Relaxed crystal structures

Mg3(PO4)2·8H2O (C2/c), relaxed in r2SCAN+rVV10:
{"group": "C2/c", "cell": {"a": 4.634, "b": 27.241, "c": 9.872, "beta": 102.23}, "sites": [["Mg", "4e", 0, 0.0765, 0.25], ["Mg", "4e", 0, 0.1851, 0.25], ["Mg", "4e", 0, 0.3712, 0.25], ["H", "8f", 0.0089, 0.0894, 0.623], ["H", "8f", 0.0126, 0.1693, 0.6248], ["H", "8f", 0.1332, 0.4621, 0.8768], ["H", "8f", 0.1434, 0.2734, 0.8783], ["H", "8f", 0.1911, 0.0105, 0.649], ["H", "8f", 0.2318, 0.308, 0.4374], ["H", "8f", 0.2424, 0.2676, 0.2117], ["H", "8f", 0.2383, 0.4247, 0.4529], ["P", "8f", 0.0725, 0.3682, 0.9356], ["O", "8f", 0.1142, 0.3212, 0.5944], ["O", "8f", 0.1172, 0.4153, 0.5951], ["O", "8f", 0.1806, 0.2398, 0.1498], ["O", "8f", 0.1837, 0.0253, 0.1452], ["O", "8f", 0.1801, 0.1313, 0.1461], ["O", "8f", 0.2105, 0.0754, 0.6409], ["O", "8f", 0.2107, 0.1847, 0.6515], ["O", "8f", 0.2185, 0.3691, 0.0932]]}

MgSO4 (Cmcm), relaxed in r2SCAN+rVV10:
{"group": "Cmcm", "cell": {"a": 5.177, "b": 7.849, "c": 6.402}, "sites": [["Mg", "4a", 0, 0, 0], ["S", "4c", 0, 0.3529, 0.25], ["O", "8f", 0, 0.251, 0.06], ["O", "8g", 0.2348, 0.4649, 0.25]]}

MgS2O6F2 (P-3), relaxed in r2SCAN+rVV10:
{"group": "P-3", "cell": {"a": 5.038, "c": 6.515}, "sites": [["Mg", "1a", 0, 0, 0], ["S", "2d", "1/3", "2/3", 0.2345], ["F", "2d", "1/3", "2/3", 0.4734], ["O", "6g", 0.2804, 0.3654, 0.1827]]}

MgAlBO4 (Pnma), relaxed in r2SCAN+rVV10:
{"group": "Pbnm", "cell": {"a": 4.32, "b": 9.831, "c": 5.662}, "sites": [["Al", "4a", 0, 0, 0], ["Mg", "4c", 0.9855, 0.2755, 0.25], ["B", "4c", 0.4089, 0.0874, 0.25], ["O", "4c", 0.7411, 0.0809, 0.25], ["O", "4c", 0.2557, 0.4437, 0.25], ["O", "8d", 0.2651, 0.1493, 0.0383]]}

MgB4O7 (Cmcm), relaxed in r2SCAN+rVV10:
{"group": "Cmcm", "cell": {"a": 10.802, "b": 6.497, "c": 5.128}, "sites": [["Mg", "4c", 0, 0.2309, 0.25], ["B", "8g", 0.3826, 0.3052, 0.25], ["B", "8e", 0.2968, 0, 0], ["O", "4c", 0, 0.919, 0.25], ["O", "16h", 0.3719, 0.1822, 0.0198], ["O", "8g", 0.2189, 0.9768, 0.25]]}

MgB4O7 (P6122), relaxed in r2SCAN+rVV10:
{"group": "P6_122", "cell": {"a": 4.258, "c": 34.881}, "sites": [["Mg", "6b", 0.0875, 0.175, 0.25], ["B", "12c", 0.4862, 0.7995, 0.0461], ["B", "12c", 0.7999, 0.4816, 0.0225], ["O", "6b", 0.6502, 0.3004, 0.25], ["O", "12c", 0.5699, 0.1683, 0.045], ["O", "12c", 0.8145, 0.7891, 0.0408], ["O", "12c", 0.1929, 0.5553, 0.0171]]}

MgB4O7 (P6122), relaxed in r2SCAN:
{"group": "P6_122", "cell": {"a": 4.268, "c": 34.938}, "sites": [["Mg", "6b", 0.0868, 0.1736, 0.25], ["B", "12c", 0.4844, 0.7985, 0.0461], ["B", "12c", 0.7974, 0.4805, 0.0225], ["O", "6b", 0.6498, 0.2996, 0.25], ["O", "12c", 0.5686, 0.1668, 0.0449], ["O", "12c", 0.8113, 0.7865, 0.0409], ["O", "12c", 0.1911, 0.5554, 0.017]]}

MgB4O7 (Pmn21), relaxed in r2SCAN+rVV10:
{"group": "Pmn2_1", "cell": {"a": 10.592, "b": 4.381, "c": 4.198}, "sites": [["Mg", "2a", 0, 0.3946, 0.76], ["B", "4b", 0.3782, 0.1642, 0.0175], ["B", "4b", 0.2478, 0.6688, 1.0028], ["O", "2a", 0, 0.7237, 0.4154], ["O", "4b", 0.3633, 0.8418, 0.9644], ["O", "4b", 0.3671, 0.2432, 0.3562], ["O", "4b", 0.223, 0.6428, 0.3585]]}

MgB4O6F2 (P41212), relaxed in r2SCAN+rVV10:
{"group": "P4_12_12", "cell": {"a": 4.293, "c": 24.287}, "sites": [["Mg", "4a", 0.4504, 0.4504, 0], ["B", "8b", 0.9136, 0.6277, 0.0732], ["B", "8b", 0.4189, 0.5889, 0.1264], ["O", "8b", 0.5947, 0.5392, 0.0758], ["O", "8b", 0.973, 0.947, 0.0756], ["O", "8b", 0.3923, 0.9476, 0.1372], ["F", "8b", 0.0055, 0.5168, 0.0157]]}

MgB4O7 (Ama2), relaxed in r2SCAN+rVV10:
{"group": "Ama2", "cell": {"a": 11.65, "b": 7.416, "c": 4.214}, "sites": [["Mg", "4b", 0.25, 0.0541, 0.131], ["B", "8c", 0.1376, 0.4014, 0.0968], ["B", "8c", 0.0673, 0.242, 0.571], ["O", "4b", 0.25, 0.3229, 0.9974], ["O", "8c", 0.1346, 0.0852, 0.4943], ["O", "8c", 0.1203, 0.3967, 0.4327], ["O", "8c", 0.0517, 0.2778, 0.9275]]}

MgB4O7 (Iba2), relaxed in r2SCAN+rVV10:
{"group": "Iba2", "cell": {"a": 9.977, "b": 9.684, "c": 9.442}, "sites": [["Mg", "8c", 0.1767, 0.1892, 0.8519], ["B", "8c", 0.1645, 0.079, 0.191], ["B", "8c", 0.9541, 0.1123, 0.0723], ["B", "8c", 0.9274, 0.6689, 0.4413], ["B", "8c", 0.8922, 0.4536, 0.3111], ["O", "8c", 0.2838, 0.1253, 0.2442], ["O", "8c", 0.0747, 0.1719, 0.1406], ["O", "8c", 0.1377, 0.9391, 0.1878], ["O", "8c", 0.876, 0.7851, 0.4972], ["O", "8c", 0.8353, 0.572, 0.3956], ["O", "8c", 0.0603, 0.6545, 0.414], ["O", "4a", 0, 0, -0.0186], ["O", "4b", 0, 0.5, 0.2254]]}

MgB4O7 (Cc), relaxed in r2SCAN+rVV10:
{"group": "Ia", "cell": {"a": 9.342, "b": 9.885, "c": 9.689, "beta": 91.4}, "sites": [["Mg", "4a", 0.8519, 0.1882, 0.1892], ["Mg", "4a", 0.8361, 0.8527, 0.8217], ["B", "4a", 0.1565, 0.1757, 0.0745], ["B", "4a", 0.1911, 0.8461, 0.9162], ["B", "4a", 0.047, 0.9526, 0.0969], ["B", "4a", 0.0633, 0.0487, 0.8726], ["B", "4a", 0.434, 0.9319, 0.6505], ["B", "4a", 0.4156, 0.0813, 0.3148], ["B", "4a", 0.2921, 0.8955, 0.442], ["B", "4a", 0.2962, 0.1124, 0.5371], ["O", "4a", 0.2254, 0.2871, 0.1235], ["O", "4a", 0.2283, 0.7212, 0.8686], ["O", "4a", 0.0841, 0.0884, 0.1562], ["O", "4a", 0.1601, 0.9434, 0.8186], ["O", "4a", 0.1596, 0.1493, 0.9364], ["O", "4a", 0.1817, 0.8741, 0.0571], ["O", "4a", 0.4852, 0.8749, 0.7681], ["O", "4a", 0.4735, 0.1267, 0.1968], ["O", "4a", 0.3861, 0.8386, 0.5551], ["O", "4a", 0.3738, 0.1728, 0.4141], ["O", "4a", 0.4092, 0.0662, 0.6407], ["O", "4a", 0.3861, 0.9477, 0.3324], ["O", "4a", 0.9652, -0.0209, -0.0341], ["O", "4a", 0.2074, 0.0023, 0.4929]]}
